Relaxed surfaces of Cu2CdSiSe4 (I-42m)

Miller indices refer to the conventional cell with roughly a = 5.7 Å, c = 10.9 Å. A slab's termination, or an adsorbate's site, needn't be the most stable one. Unless it was free, the lattice is the bulk crystal's, which may come from another functional.

A (211) slab (5 Cd, 10 Cu, 20 Se and 5 Si atoms), relaxed in r2SCAN+rVV10 with the first 14 atoms held:
40
Lattice="6.7528 0 0 -0.4955 10.5174 0 0 0 26.4177" pbc="T T F"
Se 5.479 3.083 11.048
Si 6.257 8.966 11.541
Se 4.036 9.514 11.769
Cu 5.297 5.202 12.163
Se 3.063 5.906 12.689
Cd 4.337 1.437 12.784
Se 1.857 2.304 13.145
Cu 2.881 8.19 13.406
Se 0.647 9.061 13.534
Si 1.921 4.426 14.027
Se 6.452 4.974 14.255
Cu 0.96 0.662 14.649
Se 5.479 1.366 15.175
Cd 6.257 7.415 15.27
Se 5.204 4.573 7.54
Se 4.056 1.007 8.021
Se 3.081 7.826 8.147
Cu 0.512 4 8.217
Cd 5.192 9.515 8.611
Cu 4.964 6.641 8.829
Si 4.382 3.018 8.995
Se 2.239 3.682 9.598
Cu 2.747 9.742 9.646
Cd 2.259 6.33 10.146
Se 0.503 10.406 10.059
Se 6.371 6.819 10.698
Cu 0.915 2.155 10.901
Se 3.771 8.27 15.623
Cu 5.415 3.631 16.01
Se 3.056 4.42 16.022
Si 3.934 10.382 16.627
Se 2.126 0.311 16.796
Cd 1.302 2.766 17.107
Cu 3.376 6.492 17.256
Se 0.727 7.069 17.646
Cu 0.045 9.285 17.733
Si 5.688 5.826 18.332
Se 5.926 3.585 18.376
Se 4.961 10.448 18.561
Se 4.057 6.614 19.499

A (102) slab (6 Cd, 12 Cu, 24 Se and 6 Si atoms), relaxed in r2SCAN+rVV10:
48
Lattice="5.7123 0 0 0 15.7372 0 0 0 24.5165" pbc="T T F"
Se 1.178 3.888 6.962
Se 1.635 11.516 6.988
Se 1.506 7.761 7.259
Se 1.34 15.294 7.393
Cd 2.471 1.922 7.892
Cu 2.284 5.647 7.964
Cu 2.64 13.407 7.974
Si 2.293 9.698 8.085
Cu 0.324 3.537 9.123
Cu 0.527 11.304 9.072
Se 4.234 9.696 9.239
Se 4.65 13.293 9.15
Cd 5.605 7.33 9.327
Si 0.087 15.304 9.272
Se 4.124 5.2 9.427
Se 4.575 1.515 9.454
Cu 2.944 1.447 11.234
Se 1.578 3.454 11.196
Cd 2.902 13.251 11.164
Se 1.337 15.372 11.224
Si 2.864 5.347 11.337
Cu 3.027 9.237 11.252
Se 1.376 11.049 11.303
Se 1.635 7.291 11.39
Se 4.491 9.244 13.127
Se 4.232 5.486 13.213
Si 0.008 11.188 13.179
Se 4.193 1.163 13.293
Cu 0.171 7.298 13.264
Se 4.434 13.081 13.321
Cu 0.088 15.088 13.283
Cd 0.046 3.284 13.353
Se 1.268 11.335 15.089
Se 1.719 15.02 15.062
Si 2.943 1.231 15.245
Cd 2.748 9.205 15.19
Se 1.378 6.839 15.278
Se 1.793 3.242 15.366
Cu 3.383 5.231 15.444
Cu 3.18 12.998 15.394
Si 5.149 6.837 16.431
Cu 5.496 3.128 16.542
Cu 5.14 10.888 16.552
Cd 5.327 14.613 16.624
Se 4.197 1.241 17.124
Se 4.362 8.774 17.258
Se 4.492 5.019 17.529
Se 4.035 12.647 17.554

A (101) slab (6 Cd, 12 Cu, 24 Se and 6 Si atoms), relaxed in r2SCAN+rVV10 with the first 22 atoms held:
48
Lattice="6.7528 0 0 -1.9206 10.3524 0 0 0 29.5356" pbc="T T F"
Se 0.063 1.715 11.51
Se 2.479 6.891 11.51
Cd 4.337 1.128 12.242
Cd 0 6.304 12.242
Se 3.194 3.405 12.974
Se -1.142 8.581 12.974
Cu 0.96 2.704 13.505
Cu 3.376 7.88 13.505
Se -0.194 4.651 14.305
Se 2.222 9.827 14.305
Si 4.337 4.28 14.768
Si 0 9.456 14.768
Se 0.778 1.045 15.231
Se 3.194 6.221 15.231
Cu 5.297 0.68 16.031
Cu 0.96 5.856 16.031
Se 4.4 2.842 16.561
Se 0.063 8.019 16.561
Cd 1.921 2.256 17.294
Cd 4.337 7.432 17.294
Se 0.778 4.533 18.026
Se 3.194 9.709 18.026
Se 1.485 7.439 7.764
Se 5.59 2.559 7.88
Cd 6.553 0.347 8.41
Cu 3.611 1.883 9.043
Se 2.132 3.704 9.017
Cu -0.298 6.688 8.968
Se 4.696 8.385 9.26
Si 2.366 8.213 9.622
Si 0.056 3.244 9.745
Se 1.29 10.236 10.183
Se 5.518 5.056 10.296
Cu 3.181 4.664 10.91
Cu -1.018 9.882 10.901
Cu 5.316 3.756 18.616
Cu 0.999 8.885 18.632
Se 1.816 0.575 19.318
Se 4.052 5.748 19.328
Si 6.309 0.414 19.782
Si 1.856 5.203 19.928
Se 0.523 7.131 20.294
Cu 2.991 2.262 20.482
Se 5.321 2.297 20.486
Cu 4.892 7.44 20.643
Cd 2.337 8.615 21.071
Se 1.869 3.934 21.69
Se 4.569 9.468 21.741

A (112) slab (4 Cd, 8 Cu, 16 Se and 4 Si atoms), relaxed in r2SCAN+rVV10 with the first 12 atoms held:
32
Lattice="6.7528 0 0 0 8.0784 0 0 0 27.2421" pbc="T T F"
Cd 1.921 0 11.28
Cu 5.297 2.02 11.28
Si 1.921 4.039 11.28
Cu 5.297 6.059 11.28
Se 1.984 4.039 13.578
Se 5.115 1.804 13.664
Se 5.115 6.274 13.664
Se 1.726 0 13.924
Si 6.257 0 14.517
Cu 2.881 2.02 14.517
Cd 6.257 4.039 14.517
Cu 2.881 6.059 14.517
Se 3.306 1.754 7.059
Se 3.306 6.325 7.059
Se 6.547 0 7.152
Si 4.457 0 8.038
Cd 3.834 4.039 8.139
Cu 1.3 1.402 8.266
Cu 1.3 6.676 8.266
Se 4.422 0 10.347
Se 0.766 2.247 10.397
Se 0.766 5.831 10.397
Se 4.15 4.039 10.725
Se 6.297 0 16.833
Se 2.705 2.288 16.893
Se 2.705 5.79 16.893
Cu 0.429 2.123 17.185
Se 5.937 4.039 17.193
Cu 0.429 5.956 17.185
Cd 3.728 0 17.327
Si 3.765 4.039 18.088
Se 3.627 4.039 20.176

A (103) slab (4 Cd, 8 Cu, 16 Se and 4 Si atoms), relaxed in r2SCAN+rVV10 with the first 12 atoms held:
32
Lattice="5.7123 0 0 -2.8562 10.1343 0 0 0 26.3426" pbc="T T F"
Cd 2.856 0.475 11.003
Se 1.276 2.572 11.364
Cu 2.856 4.334 11.765
Se 1.58 6.354 12.004
Si 2.856 8.194 12.528
Se 1.58 10.034 13.052
Cu 0 1.92 13.291
Se 4.132 3.682 13.692
Cd 0 5.779 14.053
Se -1.58 7.877 14.415
Cu 0 9.639 14.816
Se 1.58 1.525 15.054
Se 1.125 3.226 7.535
Se 0.961 7.409 7.817
Cu 2.821 1.912 8.201
Cd 2.393 5.4 8.509
Se 4.617 0.825 8.996
Cu 2.435 8.347 9.236
Si -0.036 2.835 9.469
Se -1.224 4.749 10.01
Cu 0.312 6.775 10.005
Se -1.492 8.42 10.688
Si 2.872 3.346 15.598
Se 1.678 5.273 16.066
Cu 3.203 7.204 16.547
Se 1.284 8.834 16.688
Cd -0.139 1.008 17.084
Cu -0.307 4.953 17.23
Se 4.025 3.056 17.53
Si -0.597 8.651 17.925
Se -1.317 6.641 18.511
Se 1.515 0.259 18.995

A (323) slab (8 Cd, 16 Cu, 32 Se and 8 Si atoms), relaxed in r2SCAN+rVV10 with the first 24 atoms held:
64
Lattice="10.5291 0 0 -4.0131 11.5613 0 0 0 25.6221" pbc="T T F"
Cu -1.848 11.191 10.816
Se -0.898 3.064 10.93
Si 8.98 0.873 11.179
Cu 5.265 2.117 11.542
Se 6.073 4.377 11.583
Se 2.532 5.817 11.733
Cd 1.55 3.36 11.904
Se -1.191 6.771 11.922
Cu 8.364 4.604 12.267
Se 5.3 8.038 12.381
Si 4.649 5.847 12.63
Cu 0.934 7.091 12.992
Se 1.743 9.351 13.034
Se -1.799 10.79 13.183
Se 9.02 0.183 13.372
Cd -2.781 8.334 13.355
Cu 4.033 9.578 13.718
Se 4.982 1.451 13.831
Si 0.318 10.821 14.08
Cu 0.616 0.503 14.443
Se 1.425 2.763 14.484
Se 8.412 4.203 14.634
Cd 7.43 1.747 14.806
Se 4.689 5.157 14.823
Se 4.845 1.347 7.123
Se 1.347 2.532 7.082
Se 8.162 3.506 7.271
Cu -0.133 4.17 7.995
Se 3.963 4.788 8.035
Cu 0.127 11.01 8.102
Cd 9.762 1.526 8.311
Cu 6.921 1.864 8.298
Si 3.312 2.629 8.265
Se 0.351 6.375 8.412
Se 7.254 7.413 8.745
Se 3.569 8.382 8.73
Cd 6.482 4.862 8.9
Cu 2.585 6.302 9.307
Si -1.221 7.399 9.682
Se -0.505 9.606 9.741
Cu 5.528 8.607 10.002
Se 6.338 11.029 9.979
Se 6.839 0.748 10.364
Cd 2.112 9.669 10.351
Se 3.142 1.828 10.456
Cu 3.693 2.944 15.259
Se 0.593 6.42 15.3
Si -0.023 4.173 15.669
Cd 3.069 6.985 15.708
Se 7.394 7.669 15.926
Cu -0.875 8.11 16.009
Se 4.065 9.304 16.143
Cu 6.773 5.242 16.211
Se 0.188 10.228 16.304
Cu 2.425 10.872 16.678
Cd 2.69 0.831 16.817
Se -3.742 11.421 16.762
Cu 9.483 1.726 17.343
Si 6.172 9.154 17.381
Se 7.185 1.355 17.511
Si 5.956 3.312 17.628
Se 3.708 3.097 17.694
Se 0.082 3.704 17.804
Se 6.787 5.061 18.571

A (101) slab (6 Cd, 12 Cu, 24 Se and 6 Si atoms), relaxed in r2SCAN+rVV10:
48
Lattice="5.7123 0 0 0 12.238 0 0 0 29.5356" pbc="T T F"
Se 1.292 4.024 7.84
Se 4.159 10.467 7.95
Cd 4.752 0.778 8.557
Se 4.42 6.525 8.891
Cu 2.741 2.647 9.038
Cu 5.345 8.679 8.988
Se 1.667 0.531 9.225
Si 0.157 4.888 9.535
Si 2.853 10.842 9.762
Se 1.653 8.955 10.18
Se 4.597 3.035 10.367
Cu 3.114 7.081 10.778
Cu 0.131 1.042 11.066
Se 1.341 5.544 11.431
Se 4.178 11.57 11.55
Cd 0.037 9.52 12.204
Cd 2.798 3.55 12.309
Se 4.177 7.526 12.919
Se 1.361 1.462 13.067
Cu 0.102 5.84 13.461
Cu 2.945 11.965 13.556
Se 1.636 10.082 14.245
Se 4.504 3.998 14.31
Si 2.898 8.215 14.704
Si 0.042 2.143 14.832
Se 1.648 6.359 15.226
Se 4.492 0.276 15.291
Cu 0.089 10.631 15.98
Cu 2.958 4.518 16.074
Se 4.218 8.896 16.468
Se 1.321 2.832 16.616
Cd 5.654 6.808 17.227
Cd 2.893 0.838 17.332
Se 1.322 11.026 17.986
Se 4.197 4.814 18.105
Cu 2.987 9.316 18.47
Cu 0.257 3.277 18.758
Se 1.741 7.323 19.168
Se 4.509 1.403 19.355
Si 5.709 11.754 19.774
Si 3.013 5.47 20
Se 4.523 9.827 20.31
Cu 2.489 1.679 20.547
Cu 5.597 7.711 20.497
Se 1.563 3.833 20.644
Cd 1.896 9.58 20.978
Se 1.303 12.129 21.586
Se 4.149 6.334 21.695
